Relaxed crystal structures

Bi2O3 (I-43d), relaxed in r2SCAN:
{"group": "I-43d", "cell": {"a": 9.564}, "sites": [["Bi", "16c", 0.1845, 0.1845, 0.1845], ["O", "24d", 0.089, 0, 0.25]]}

Bi2TiO5 (Pnma), relaxed in r2SCAN:
{"group": "Pnma", "cell": {"a": 5.518, "b": 15.891, "c": 5.56}, "sites": [["Bi", "8d", 0.2586, 0.42, 0.4581], ["Ti", "4c", 0.2431, 0.25, 0.9427], ["O", "8d", 0.179, 0.3448, 0.1032], ["O", "8d", 0.506, 0.5012, 0.7538], ["O", "4c", 0.56, 0.25, 0.8353]]}

Bi4Ti3O12 (I-43d), relaxed in r2SCAN:
{"group": "I-43d", "cell": {"a": 10.794}, "sites": [["Bi", "16c", 0.0898, 0.0898, 0.0898], ["Ti", "12a", 0.375, 0, 0.25], ["O", "48e", 0.0685, 0.1266, 0.2839]]}

TiO2 (Fd-3m), relaxed in r2SCAN:
{"group": "Fd-3m", "origin": 2, "cell": {"a": 8.346}, "sites": [["Ti", "8a", 0.125, 0.125, 0.125], ["O", "16c", 0, 0, 0]]}
